Relaxed crystal structures

Bi2MgO6 (P42/mnm), relaxed in r2SCAN:
{"group": "P4_2/mnm", "cell": {"a": 4.843, "c": 9.761}, "sites": [["Mg", "2a", 0, 0, 0], ["Bi", "4e", 0, 0, 0.333], ["O", "4f", 0.3035, 0.3035, 0], ["O", "8j", 0.3075, 0.3075, 0.3344]]}

BiMg2ScO6 (R3), relaxed in r2SCAN:
{"group": "R3", "cell": {"a": 5.294, "c": 14.24}, "sites": [["Bi", "3a", 0, 0, 0], ["Sc", "3a", 0, 0, 0.5045], ["Mg", "3a", 0, 0, 0.2931], ["Mg", "3a", 0, 0, 0.7925], ["O", "9b", 0.0326, 0.3669, 0.0647], ["O", "9b", 0.6327, 0.9685, 0.565]]}

Ca2BiScO6 (P21/c), relaxed in PBEsol:
{"group": "P2_1/n", "cell": {"a": 5.553, "b": 5.755, "c": 7.981, "beta": 90.14}, "sites": [["Ca", "4e", 0.9842, 0.0557, 0.2501], ["Sc", "2b", 0.5, 0, 0], ["Bi", "2c", 0, 0.5, 0], ["O", "4e", 0.1124, 0.4543, 0.2505], ["O", "4e", 0.6953, 0.2993, 0.059], ["O", "4e", 0.6966, 0.3013, 0.4406]]}

NaLaBiScO6 (Pc), relaxed in r2SCAN:
{"group": "Pn", "cell": {"a": 5.673, "b": 5.807, "c": 8.114, "beta": 90.07}, "sites": [["Na", "2a", 0.99, 0.7794, 0.25], ["La", "2a", 0.0074, 0.6982, 0.7516], ["Sc", "2a", 0.4968, 0.7574, 0.0033], ["Bi", "2a", -0.0043, 0.2425, 0.0017], ["O", "2a", 0.0923, 0.2222, 0.2522], ["O", "2a", 0.9078, 0.2793, 0.7523], ["O", "2a", 0.6942, 0.0487, 0.0541], ["O", "2a", 0.2853, 0.4587, 0.9571], ["O", "2a", 0.6901, 0.054, 0.4536], ["O", "2a", 0.2838, 0.4643, 0.5495]]}

KLaBiScO6 (Pc), relaxed in r2SCAN:
{"group": "Pn", "cell": {"a": 5.773, "b": 5.868, "c": 8.198, "beta": 90.08}, "sites": [["K", "2a", 0.995, 0.7649, 0.25], ["La", "2a", 0.0105, 0.6991, 0.749], ["Sc", "2a", 0.4992, 0.757, 0.0005], ["Bi", "2a", -0.0018, 0.2411, 0.0007], ["O", "2a", 0.095, 0.2372, 0.2496], ["O", "2a", 0.9471, 0.2793, 0.7496], ["O", "2a", 0.7009, 0.0455, 0.049], ["O", "2a", 0.2643, 0.4817, 0.9691], ["O", "2a", 0.6972, 0.0491, 0.4533], ["O", "2a", 0.2636, 0.4855, 0.5338]]}

NaPrBiScO6 (Pc), relaxed in r2SCAN:
{"group": "Pn", "cell": {"a": 5.637, "b": 5.819, "c": 8.08, "beta": 90.1}, "sites": [["Na", "2a", 0.989, 0.7803, 0.25], ["Pr", "2a", 0.0094, 0.6888, 0.7522], ["Sc", "2a", 0.4964, 0.7597, 0.004], ["Bi", "2a", 0.9949, 0.2396, 0.0026], ["O", "2a", 0.0975, 0.2195, 0.253], ["O", "2a", 0.9049, 0.2807, 0.7531], ["O", "2a", 0.6896, 0.0514, 0.0582], ["O", "2a", 0.2843, 0.4579, 0.9566], ["O", "2a", 0.6849, 0.0586, 0.4525], ["O", "2a", 0.2828, 0.4657, 0.5518]]}

Ca2Bi2Mg2O9 (P-3c1), relaxed in PBEsol:
{"group": "P-3c1", "cell": {"a": 5.498, "c": 14.981}, "sites": [["Ca", "4d", "1/3", "2/3", 0.0261], ["Mg", "4d", "1/3", "2/3", 0.3137], ["Bi", "4c", 0, 0, 0.1478], ["O", "6f", 0.2949, 0, 0.25], ["O", "12g", 0.0551, 0.3631, 0.9092]]}

Ca2Bi2Mg2O9 (P-3c1), relaxed in r2SCAN:
{"group": "P-3c1", "cell": {"a": 5.496, "c": 15.03}, "sites": [["Ca", "4d", "1/3", "2/3", 0.0258], ["Mg", "4d", "1/3", "2/3", 0.3139], ["Bi", "4c", 0, 0, 0.1483], ["O", "6f", 0.2943, 0, 0.25], ["O", "12g", 0.0551, 0.361, 0.9086]]}

BiMg2ScO6 (R3), relaxed in PBEsol:
{"group": "R3", "cell": {"a": 5.312, "c": 14.276}, "sites": [["Bi", "3a", 0, 0, 0], ["Sc", "3a", 0, 0, 0.7938], ["Mg", "3a", 0, 0, 0.2928], ["Mg", "3a", 0, 0, 0.5066], ["O", "9b", 0.0347, 0.3681, 0.0659], ["O", "9b", 0.6303, 0.967, 0.565]]}

Ba2BiScO6 (Fm-3m), relaxed in PBEsol:
{"group": "Fm-3m", "cell": {"a": 8.344}, "sites": [["Ba", "8c", 0.25, 0.25, 0.25], ["Bi", "4a", 0, 0, 0], ["Sc", "4b", 0.5, 0.5, 0.5], ["O", "24e", 0.2509, 0, 0]]}

KBaBiZrO6 (F-43m), relaxed in PBEsol:
{"group": "F-43m", "cell": {"a": 8.341}, "sites": [["K", "4c", 0.25, 0.25, 0.25], ["Ba", "4d", 0.75, 0.75, 0.75], ["Bi", "4a", 0, 0, 0], ["Zr", "4b", 0.5, 0.5, 0.5], ["O", "24f", 0.2513, 0, 0]]}

BaSrBiScO6 (R3), relaxed in r2SCAN:
{"group": "R3", "cell": {"a": 5.884, "c": 14.322}, "sites": [["Bi", "3a", 0, 0, 0], ["Sc", "3a", 0, 0, 0.5002], ["Sr", "3a", 0, 0, 0.2494], ["Ba", "3a", 0, 0, 0.7502], ["O", "9b", 0.5585, 0.001, 0.2503], ["O", "9b", 0.4617, -0.001, 0.7509]]}

BaSrBiScO6 (I-4), relaxed in r2SCAN:
{"group": "I-4", "cell": {"a": 5.838, "c": 8.385}, "sites": [["Bi", "2a", 0, 0, 0], ["Sc", "2b", 0, 0, 0.5], ["Sr", "2c", 0, 0.5, 0.25], ["Ba", "2d", 0, 0.5, 0.75], ["O", "4e", 0, 0, 0.2501], ["O", "8g", 0.2072, 0.2922, 0.0102]]}
